Relaxed surfaces of Hf3N2Au2 (R-3m)

Miller indices refer to the conventional cell with roughly a = 3.2 Å, c = 35.6 Å. A slab's termination, or an adsorbate's site, needn't be the most stable one. Unless it was free, the lattice is the bulk crystal's, which may come from another functional.

A (0001) slab (2 Au, 3 Hf and 2 N atoms), relaxed in r2SCAN:
7
Lattice="3.2438 0 0 -1.6219 2.8092 0 0 0 24.3218" pbc="T T F"
Au 0 0 7.494
Hf 0 1.873 9.579
N 1.622 0.936 10.878
Hf 0 0 12.161
N 0 1.873 13.444
Hf 1.622 0.936 14.743
Au 0 0 16.827
